Relaxed surfaces of Tl3Mo4O12 (R-3)

Miller indices refer to the conventional cell with roughly a = 15.3 Å, c = 10.4 Å. A slab's termination, or an adsorbate's site, needn't be the most stable one. Unless it was free, the lattice is the bulk crystal's, which may come from another functional.

A (3-2-12) slab (24 Mo, 72 O and 18 Tl atoms), relaxed in r2SCAN+U with the first 42 atoms held:
114
Lattice="11.1989 0 0 4.7201 17.2624 0 0 0 27.0967" pbc="T T F"
O 8.424 3.192 11.948
O 12.449 14.469 11.91
Tl 6.781 13.974 12.087
O 9.707 5.815 12.204
Tl 9.969 9.165 12.246
O 10.698 12.184 12.257
Mo 14.207 14.586 12.276
Mo 9.07 1.625 12.534
O 1.38 4.027 12.553
Tl 2.11 7.046 12.564
O 13.57 10.396 12.605
Tl 5.297 2.237 12.723
O 10.828 1.742 12.9
O 3.654 13.019 12.862
O 14.376 15.771 13.55
O 7.615 9.255 13.648
O 7.53 12.13 13.744
O 9.29 16.84 13.663
O 8.091 1.188 13.919
O 2.509 1.525 13.892
O 5.117 10.569 13.853
Mo 9.928 5.755 13.983
Tl 6.056 6.865 13.953
Mo 10.843 12.255 14.049
O 6.6 15.887 14.042
Mo 0.879 2.822 14.205
Mo 3.239 11.453 14.205
O 11.078 7.019 14.368
Mo 6.835 10.651 14.362
Mo 7.749 17.151 14.427
O 10.449 4.118 14.519
O 4.866 4.455 14.491
Tl 11.621 16.041 14.458
O 12.561 12.337 14.557
O 8.388 6.066 14.747
O 10.148 10.775 14.667
O 10.062 13.651 14.762
O 3.302 7.135 14.861
O 2.13 3.901 15.511
O 2.825 9.887 15.548
Tl 7.66 3.407 15.687
O 4.108 12.509 15.805
O 8.705 13.662 7.17
O 8.206 8.218 7.462
O 7.126 11.529 8.206
Tl 2.084 7.368 8.265
O 10.906 8.154 8.499
Mo 8.185 12.897 8.597
Tl 4.205 2.353 8.725
Mo 9.231 7.739 8.778
Tl 6.221 9.284 8.798
Tl 4.763 13.185 8.787
O 8.215 16.875 8.75
O 9.121 5.934 9.035
O 4.897 6.145 9.047
O 7.101 14.013 9.512
O 9.63 12.406 9.601
O 2.014 2.486 10.106
O 1.875 5.377 10.091
O 13.367 9.213 10.05
Tl 0.574 0.064 10.19
O 8.602 8.574 10.221
O 10.687 3.787 10.322
O 12.627 12.034 10.312
Mo 8.84 16.554 10.326
O 4.164 11.196 10.371
O 9.884 15.051 10.466
Mo 5.225 5.552 10.631
O 5.065 0.742 10.686
Mo 8.879 4.779 10.662
Mo 11.057 13.395 10.666
Mo 1.216 3.907 10.754
O 4.666 3.869 10.782
Mo 13.743 10.722 10.828
O 15.208 14.97 10.892
O 6.997 5.564 10.978
O 8.905 0.443 11.294
O 7.447 16.505 11.427
O 4.47 6.587 11.866
O 11.557 1.594 15.858
Mo 3.855 4.199 15.896
Tl 7.71 13.86 15.937
Tl 15.46 16.02 15.895
Mo 3.244 8.269 16.176
O 7.023 10.636 16.199
Tl 10.761 8.737 16.319
O 7.941 17.057 16.26
O 4.627 2.727 16.725
O 4.909 8.305 16.941
O 3.939 5.5 17.017
O 13.067 15.915 17.183
O 10.206 6.354 17.261
O 13.151 7.839 17.27
O 5.859 0.122 17.379
Mo 4.042 1.057 17.531
O 8.359 1.61 17.518
Tl 12.141 13.589 17.463
Mo 0.502 1.807 17.643
Mo 6.411 9.361 17.608
Mo 4.492 12.461 17.558
O 5.756 13.619 17.82
O 7.803 4.863 17.886
O 7.786 7.911 17.91
Mo 7.585 0.083 17.959
O 2.259 1.912 18.088
O 5.032 10.826 18.092
O 10.896 3.256 18.249
Mo 8.711 6.336 18.216
O 11.019 0.408 18.363
Tl 12.377 5.56 18.393
O 14.249 12.931 18.436
Tl 8.746 3.083 19.648
O 12.302 17.238 19.666
O 9.207 6.21 19.856

A (3-2-12) slab (40 Mo, 120 O and 30 Tl atoms), relaxed in r2SCAN+U with the first 42 atoms held:
190
Lattice="11.1989 0 0 4.7201 17.2624 0 0 0 34.2979" pbc="T T F"
O 2.13 3.901 15.511
O 2.825 9.887 15.548
Tl 7.66 3.407 15.687
O 4.108 12.509 15.805
Tl 4.369 15.859 15.847
O 11.577 1.616 15.857
Mo 3.888 4.019 15.876
Mo 3.471 8.319 16.135
O 6.98 10.722 16.154
Tl 7.709 13.741 16.164
O 7.97 17.091 16.206
Tl 10.897 8.931 16.324
O 4.533 2.451 16.463
O 5.228 8.437 16.5
O 4.056 5.203 17.15
O 13.215 15.949 17.249
O 8.409 1.563 17.344
O 10.169 6.272 17.263
O 5.996 0.001 17.454
O 2.492 7.883 17.52
O 8.108 8.22 17.492
Mo 0.523 1.687 17.649
O 7.479 5.319 17.643
Mo 4.329 12.45 17.584
Tl 11.656 13.559 17.553
Mo 4.119 0.885 17.806
Mo 6.479 9.516 17.806
Mo 7.714 0.083 17.962
Mo 8.629 6.583 18.028
O 5.478 13.714 17.969
Tl 12.501 5.473 18.058
O 4.849 10.813 18.119
O 10.466 11.15 18.092
O 2.241 1.769 18.157
O 11.027 0.208 18.267
O 13.988 12.761 18.348
O 10.942 3.083 18.363
O 8.901 13.83 18.461
O 7.729 10.596 19.111
O 8.424 16.581 19.149
Tl 13.26 10.101 19.288
O 4.987 1.942 19.405
O 7.892 7.694 7.335
O 7.389 11.107 8.193
Tl 12.673 7.415 8.29
Tl 5.802 8.993 8.471
Tl 3.97 2.313 8.643
Tl 4.681 13.34 8.657
Mo 8.681 7.315 8.825
O 7.942 16.631 8.814
O 10.346 7.898 8.875
O 5.279 6.193 8.983
O 8.675 5.518 9.163
O 9.738 12.494 9.382
Mo 7.978 12.054 9.528
O 6.939 13.502 9.679
O 1.846 2.539 10.029
O 13.255 9.272 9.975
O 1.561 5.445 10.064
O 7.769 8.149 10.097
O 4.056 11.291 10.124
Tl 0.413 0.18 10.439
O 12.517 12.053 10.428
Mo 8.642 16.515 10.385
O 10.516 3.686 10.539
O 4.82 0.779 10.561
O 4.368 3.973 10.584
Mo 5.156 5.573 10.589
O 9.721 15.068 10.603
Mo 10.98 13.464 10.69
O 15.106 14.878 10.711
Mo 12.269 3.93 10.778
Mo 13.713 10.763 10.756
Mo 8.699 4.615 10.964
O 7.784 11.141 11.004
O 6.784 5.316 11.353
O 8.722 0.521 11.455
O 7.287 16.495 11.533
O 4.298 6.716 11.625
Tl 9.432 9.345 11.739
O 12.397 14.554 11.851
Mo 14.164 14.564 12.162
O 9.66 5.793 12.305
Tl 6.486 13.897 12.256
Tl 13.181 7.385 12.391
O 10.501 12.521 12.399
Tl 5.178 2.352 12.49
O 8.411 3.188 12.491
O 1.404 4.005 12.547
O 13.755 10.362 12.523
Mo 9.082 1.541 12.793
O 14.713 12.986 12.799
O 10.886 1.63 12.956
O 14.491 15.751 13.402
O 7.653 9.222 13.696
O 9.292 16.753 13.683
Tl 6.055 6.905 13.765
O 7.725 12.114 13.846
O 2.53 1.502 13.891
O 5.189 10.69 13.853
Mo 9.942 5.748 14.093
Mo 10.797 12.188 14.143
O 8.261 0.981 14.25
Mo 0.906 2.808 14.187
Mo 3.264 11.427 14.167
O 6.554 15.859 14.193
Tl 11.647 15.992 14.33
Mo 6.905 10.656 14.351
Mo 7.749 17.117 14.418
O 4.857 4.46 14.507
O 11.075 7.017 14.474
O 10.217 10.594 14.538
O 12.542 12.229 14.502
O 10.508 4.116 14.599
O 8.423 6.029 14.898
O 3.28 7.158 14.861
O 10.111 13.409 15.213
Tl 5.275 5.362 19.272
O 5.921 8.211 19.408
Mo 9.495 10.682 19.462
Tl 8.608 3.144 19.658
Mo 9.079 15.017 19.722
O 7.862 0.191 19.764
O 8.854 6.529 19.823
Tl 5.302 15.613 19.803
O 10.156 9.096 20.006
O 10.835 15.151 20.107
O 2.884 6.466 20.253
O 9.669 11.836 20.761
O 4.45 12.933 20.803
Tl 1.3 3.121 20.939
O 13.678 14.946 21.046
O 8.114 14.56 21.116
Mo 5.119 1.888 21.186
Mo 6.046 8.477 21.174
O 12.944 12.059 21.187
O 11.541 6.744 21.377
Mo 9.624 7.658 21.416
Tl 6.926 12.174 21.432
Mo 12.056 16.261 21.38
Mo 14.121 13.286 21.532
O 6.18 3.216 21.635
O 5.715 0.279 21.728
Mo 2.085 6.874 21.722
O 7.776 8.617 21.682
O 5.23 9.944 21.671
O 11.26 0.998 21.764
O 3.528 2.111 21.883
O 10.007 3.728 22.048
O 5.306 7.134 21.991
O 2.449 8.536 22.131
O 8.626 0.087 22.659
O 9.104 6.253 22.916
Tl 7.635 16.659 22.878
O 2.604 5.573 22.958
O 10.279 8.923 22.995
O 11.576 15.036 23.044
Mo 10.291 0.502 23.129
Tl 10.772 12.212 23.115
O 14.346 13.253 23.373
Mo 9.55 4.618 23.465
Tl 5.696 4.851 23.504
Tl 3.638 10.031 23.786
O 4.698 16.28 23.828
O 8.126 3.957 24.224
O 5.882 13.553 24.223
O 10.213 1.76 24.299
O 8.265 11.842 24.309
O 12.251 7.184 24.43
O 5.279 2.382 24.46
Mo 11.309 8.722 24.463
Tl 7.929 9.323 24.509
Mo 4.11 14.545 24.508
O 12.376 10.1 24.58
O 8.495 14.767 24.6
O 10.951 4.751 24.651
Mo 1.662 5.187 24.652
Mo 11.809 15.263 24.817
Mo 7.532 13.331 24.975
O 3.065 0.648 25.169
O 13.579 15.446 25.173
O 2.757 3.651 25.299
Mo 3.866 2.185 25.504
O 10.963 16.677 25.45
O 11.218 13.855 25.596
Tl 7.492 1.803 25.678
O 10.18 8.758 25.776
O 7.364 13.266 26.679
Tl 8.847 16.126 26.838
O 4.482 2.064 27.104

A (3-2-12) slab (24 Mo, 72 O and 18 Tl atoms), relaxed in r2SCAN+U with the first 52 atoms held:
114
Lattice="11.1989 0 0 4.7201 17.2624 0 0 0 28.4104" pbc="T T F"
O 8.424 3.192 11.948
O 12.449 14.469 11.91
Tl 6.781 13.974 12.087
O 9.707 5.815 12.204
Tl 9.969 9.165 12.246
O 10.698 12.184 12.257
Mo 14.207 14.586 12.276
Mo 9.07 1.625 12.534
O 1.38 4.027 12.553
Tl 2.11 7.046 12.564
O 13.57 10.396 12.605
Tl 5.297 2.237 12.723
O 10.828 1.742 12.9
O 3.654 13.019 12.862
O 14.376 15.771 13.55
O 7.615 9.255 13.648
O 7.53 12.13 13.744
O 9.29 16.84 13.663
O 8.091 1.188 13.919
O 2.509 1.525 13.892
O 5.117 10.569 13.853
Mo 9.928 5.755 13.983
Tl 6.056 6.865 13.953
Mo 10.843 12.255 14.049
O 6.6 15.887 14.042
Mo 0.879 2.822 14.205
Mo 3.239 11.453 14.205
O 11.078 7.019 14.368
Mo 6.835 10.651 14.362
Mo 7.749 17.151 14.427
O 10.449 4.118 14.519
O 4.866 4.455 14.491
Tl 11.621 16.041 14.458
O 12.561 12.337 14.557
O 8.388 6.066 14.747
O 10.148 10.775 14.667
O 10.062 13.651 14.762
O 3.302 7.135 14.861
O 2.13 3.901 15.511
O 2.825 9.887 15.548
Tl 7.66 3.407 15.687
O 4.108 12.509 15.805
Tl 4.369 15.859 15.847
O 11.577 1.616 15.857
Mo 3.888 4.019 15.876
Mo 3.471 8.319 16.135
O 6.98 10.722 16.154
Tl 7.709 13.741 16.164
O 7.97 17.091 16.206
Tl 10.897 8.931 16.324
O 4.533 2.451 16.463
O 5.228 8.437 16.5
O 7.93 7.892 7.416
O 10.759 8.19 7.892
Tl 13.097 7.606 8.46
Mo 9.219 7.714 8.581
O 8.308 16.678 8.597
Tl 4.184 2.343 8.653
Tl 5.976 8.903 8.682
O 5.096 6.482 8.999
O 9.346 5.978 9.107
O 8.771 8.718 9.967
O 3.667 10.286 10.002
O 2.093 2.519 10.122
O 1.818 5.4 10.085
Mo 8.851 16.479 10.214
Tl 0.36 0.158 10.328
O 10.698 3.694 10.33
O 12.638 12.105 10.321
O 12.324 9.177 10.379
O 9.823 14.899 10.389
O 4.788 3.97 10.473
Mo 5.331 5.653 10.524
O 5.026 0.689 10.581
Mo 8.937 4.762 10.667
Mo 1.226 3.906 10.76
Mo 13.372 10.515 10.822
Mo 11.167 13.466 10.781
O 7.081 5.652 10.939
O 15.222 15.032 10.942
O 7.406 16.38 11.224
O 8.904 0.441 11.281
O 4.499 6.543 11.797
O 13.179 16.362 16.613
O 4.054 5.202 17.129
O 10.271 6.525 17.186
O 2.455 7.874 17.468
O 10.597 17.254 17.472
Mo 6.51 9.44 17.629
Mo 4.305 12.39 17.588
Mo 4.021 0.881 17.743
Mo 0.532 1.737 17.65
O 7.932 4.955 17.829
O 8.169 1.674 17.938
Mo 12.347 17.253 17.886
O 7.855 8.007 18.021
O 5.354 13.728 18.032
O 2.259 1.949 18.081
Tl 12.597 5.486 18.082
O 5.04 10.8 18.089
Mo 8.826 6.427 18.196
O 11.139 0.243 18.326
O 10.865 3.124 18.288
O 14.011 12.62 18.408
O 8.907 14.188 18.444
O 8.332 16.928 19.303
O 12.581 16.424 19.411
Tl 11.702 14.003 19.728
Tl 8.773 3.3 19.757
O 9.37 6.228 19.813
Mo 8.459 15.191 19.829
Tl 4.581 15.3 19.95
O 6.918 14.716 20.519
O 9.748 15.013 20.994

A (3-2-12) slab (40 Mo, 120 O and 30 Tl atoms), relaxed in r2SCAN+U with the first 52 atoms held:
190
Lattice="11.1989 0 0 4.7201 17.2624 0 0 0 35.6116" pbc="T T F"
O 2.13 3.901 15.511
O 2.825 9.887 15.548
Tl 7.66 3.407 15.687
O 4.108 12.509 15.805
Tl 4.369 15.859 15.847
O 11.577 1.616 15.857
Mo 3.888 4.019 15.876
Mo 3.471 8.319 16.135
O 6.98 10.722 16.154
Tl 7.709 13.741 16.164
O 7.97 17.091 16.206
Tl 10.897 8.931 16.324
O 4.533 2.451 16.463
O 5.228 8.437 16.5
O 4.056 5.203 17.15
O 13.215 15.949 17.249
O 8.409 1.563 17.344
O 10.169 6.272 17.263
O 5.996 0.001 17.454
O 2.492 7.883 17.52
O 8.108 8.22 17.492
Mo 0.523 1.687 17.649
O 7.479 5.319 17.643
Mo 4.329 12.45 17.584
Tl 11.656 13.559 17.553
Mo 4.119 0.885 17.806
Mo 6.479 9.516 17.806
Mo 7.714 0.083 17.962
Mo 8.629 6.583 18.028
O 5.478 13.714 17.969
Tl 12.501 5.473 18.058
O 4.849 10.813 18.119
O 10.466 11.15 18.092
O 2.241 1.769 18.157
O 11.027 0.208 18.267
O 13.988 12.761 18.348
O 10.942 3.083 18.363
O 8.901 13.83 18.461
O 7.729 10.596 19.111
O 8.424 16.581 19.149
Tl 13.26 10.101 19.288
O 4.987 1.942 19.405
Tl 5.249 5.292 19.447
O 5.978 8.311 19.458
Mo 9.487 10.713 19.477
Mo 9.07 15.014 19.735
O 7.859 0.154 19.754
Tl 8.588 3.173 19.765
O 8.85 6.523 19.807
Tl 5.297 15.626 19.924
O 10.133 9.146 20.063
O 10.828 15.131 20.101
O 7.74 7.918 7.525
Tl 12.441 7.421 8.321
O 8.478 16.789 8.51
Tl 4.074 2.585 8.586
Tl 5.481 8.84 8.799
O 5.312 6.252 9.02
Mo 8.554 7.467 8.985
O 10.192 8.125 9.067
O 8.667 5.662 9.202
O 1.917 2.635 9.936
O 1.541 5.53 10.086
O 13.209 9.042 10.072
Mo 9.076 16.699 10.12
O 3.923 11.107 10.162
Tl 0.59 0.248 10.334
O 7.621 8.188 10.315
O 5.199 0.969 10.383
O 10.101 15.186 10.387
O 10.552 3.699 10.468
O 12.323 11.819 10.482
Mo 5.179 5.63 10.644
Mo 1.1 3.971 10.744
O 4.264 4.11 10.653
Mo 11.348 13.628 10.741
Mo 13.614 10.591 10.8
Mo 8.709 4.562 10.916
O 13.099 14.432 11.094
O 7.657 16.637 11.173
O 8.924 0.303 11.441
O 6.79 5.218 11.354
O 4.756 15.143 11.378
O 4.421 6.843 11.667
Tl 9.592 8.962 12.011
Tl 7.168 14.131 12.002
Mo 14.555 14.509 12.197
O 8.42 3.026 12.31
O 9.614 5.784 12.255
O 10.456 12.866 12.332
Tl 5.246 2.42 12.55
O 1.403 3.984 12.514
Tl 2.036 7.303 12.489
O 13.721 10.293 12.58
Mo 9.148 1.426 12.727
O 3.784 12.892 12.778
O 10.931 1.592 12.95
O 14.196 15.464 13.611
O 7.597 12.038 13.718
O 9.445 16.951 13.72
O 7.703 9.171 13.751
O 2.544 1.502 13.882
Tl 6.014 6.897 13.95
O 5.148 10.478 13.907
Mo 10.867 12.229 14.01
O 6.803 15.818 13.969
Mo 9.919 5.726 14.051
O 8.305 0.892 14.181
Mo 0.922 2.797 14.197
O 10.393 10.57 14.197
Mo 3.307 11.395 14.177
O 12.61 12.355 14.328
O 11.01 7.043 14.391
Mo 6.873 10.589 14.365
Mo 7.855 17.155 14.414
O 10.508 4.105 14.539
O 4.856 4.456 14.489
Tl 11.719 16.017 14.623
O 8.403 5.983 14.856
O 3.281 7.151 14.857
O 10.098 13.218 15.221
O 2.86 5.814 20.39
O 9.677 11.882 20.755
O 4.555 13.05 20.755
Tl 1.239 3.016 20.988
O 8.101 14.577 21.123
O 13.648 14.928 21.072
Mo 5.102 1.878 21.197
Mo 6.084 8.444 21.246
O 13.146 11.99 21.221
O 11.546 6.677 21.283
O 11.131 0.878 21.431
Mo 9.65 7.638 21.434
O 2.564 8.463 21.415
Mo 12.036 16.236 21.414
O 6.155 3.215 21.642
Mo 2.09 6.803 21.602
Mo 14.237 13.307 21.561
O 5.694 0.269 21.73
O 7.809 8.555 21.704
Tl 6.943 12.135 21.662
O 3.513 2.081 21.891
O 5.361 6.995 21.894
O 5.254 9.861 21.861
O 9.96 3.569 22
O 8.505 0.179 22.662
O 9.174 6.141 22.834
Mo 10.289 0.345 22.884
O 10.435 8.74 23.032
Tl 10.921 11.73 23.123
O 11.555 15.049 23.098
Tl 7.711 16.612 23.062
O 2.502 6.166 23.279
O 4.537 16.007 23.301
Mo 9.602 4.524 23.414
O 14.543 13.249 23.357
Tl 5.789 4.902 23.609
Tl 3.366 10.071 23.6
O 8.537 12.189 23.945
O 10.512 1.467 24.171
O 8.202 3.89 24.234
O 6.168 13.814 24.258
O 5.301 2.396 24.438
O 11.058 4.6 24.518
Mo 4.249 14.47 24.696
Mo 10.542 8.442 24.812
Mo 1.61 5.405 24.871
Mo 11.857 15.062 24.868
Mo 7.778 13.403 24.968
O 8.693 14.922 24.959
O 11.833 7.214 25.13
O 13.604 15.334 25.144
O 3.038 0.801 25.229
O 2.857 3.846 25.225
Tl 7.648 1.522 25.278
O 5.337 10.845 25.297
O 9.035 7.926 25.449
Mo 3.881 2.334 25.492
O 10.948 9.991 25.539
O 11.417 13.503 25.525
O 11.041 16.398 25.675
O 4.29 13.37 26.41
O 13.965 10.907 26.545
Mo 4.404 11.565 26.626
O 7.645 12.781 26.592
Tl 7.476 10.193 26.813
Tl 8.883 16.447 27.026
O 4.48 2.244 27.101
Tl 11.715 11.612 27.29
O 5.218 11.115 28.086

A (10-11) slab (16 Mo, 48 O and 12 Tl atoms, net moment 0.4 μB), relaxed in r2SCAN+U with the first 43 atoms held:
76
Lattice="9.4412 0 0 -2.7994 9.0167 0 0 0 32.0872" pbc="T T F"
Tl 0.242 2.381 11.498
O -0.903 6.34 11.529
O 5.714 0.829 11.936
Mo 7.113 5.477 12.055
O 7.474 3.784 12.314
O 3.77 4.647 12.496
Tl 0.743 8.024 12.607
O 5.411 8.599 12.633
O 6.608 6.124 13.65
O 1.362 2.486 13.831
Tl 5.483 2.48 13.917
Mo 3.122 5.305 14.04
O 1.397 5.606 14.008
O 3.889 6.873 14.449
Mo 5.764 7.825 14.558
O -1.803 8.776 14.667
O 3.488 1.026 15.109
Mo 1.763 1.328 15.076
Tl -0.597 4.152 15.2
O 3.524 4.146 15.286
O 7.719 0.508 15.467
O 6.116 7.05 16.483
Tl 1.343 7.625 16.509
O 1.115 1.985 16.621
O 6.852 2.849 16.802
Mo 7.214 1.155 17.062
O -0.829 5.804 17.181
O 5.788 0.292 17.587
Tl 4.643 4.251 17.618
Mo -2.054 6.916 17.742
O -1.234 8.495 18.008
O 2.14 5.56 18.125
O 8.479 0.869 18.309
Mo 1.043 1.416 18.647
O 3.048 1.963 18.985
O 6.588 6.289 19.168
O 0.521 3.354 19.285
Mo 1.341 4.933 19.551
O 5.739 2.54 19.706
Tl 4.085 7.598 19.675
O 0.116 6.045 20.112
Mo 4.313 1.677 20.232
O 1.876 9 20.491
O 0.907 4.283 7.365
Tl 7.358 2.172 8.142
O 2.816 1.412 8.157
O -0.067 6.615 8.569
Mo 0.455 4.965 8.858
Tl -1.603 8.431 8.954
O 5.332 0.685 9.172
Mo 3.838 1.514 9.545
O -0.856 3.941 9.523
O 4.219 3.269 9.936
O 1.886 4.902 10.034
O 7.944 0.546 10.062
Mo 3.802 5.148 10.532
O 2.89 0.665 10.805
O 5.811 5.658 10.835
O 3.483 7.187 10.971
Mo 4.193 8.807 11.323
O 1 0.791 20.686
Tl 7.411 4.345 20.793
O 2.67 4.928 20.821
O 3.813 2.268 21.9
O 8.026 1.752 22.124
Tl -0.252 7.758 22.145
Mo 0.339 1.58 22.165
O 4.534 7.689 22.278
O 1.081 3.215 22.391
Mo 3.01 3.981 22.532
O 7.131 6.402 22.678
O 4.681 4.912 23.195
Mo 5.48 6.56 23.287
O 0.786 0.553 23.47
Tl 6.335 0.575 23.472
O 5.431 7.157 24.887
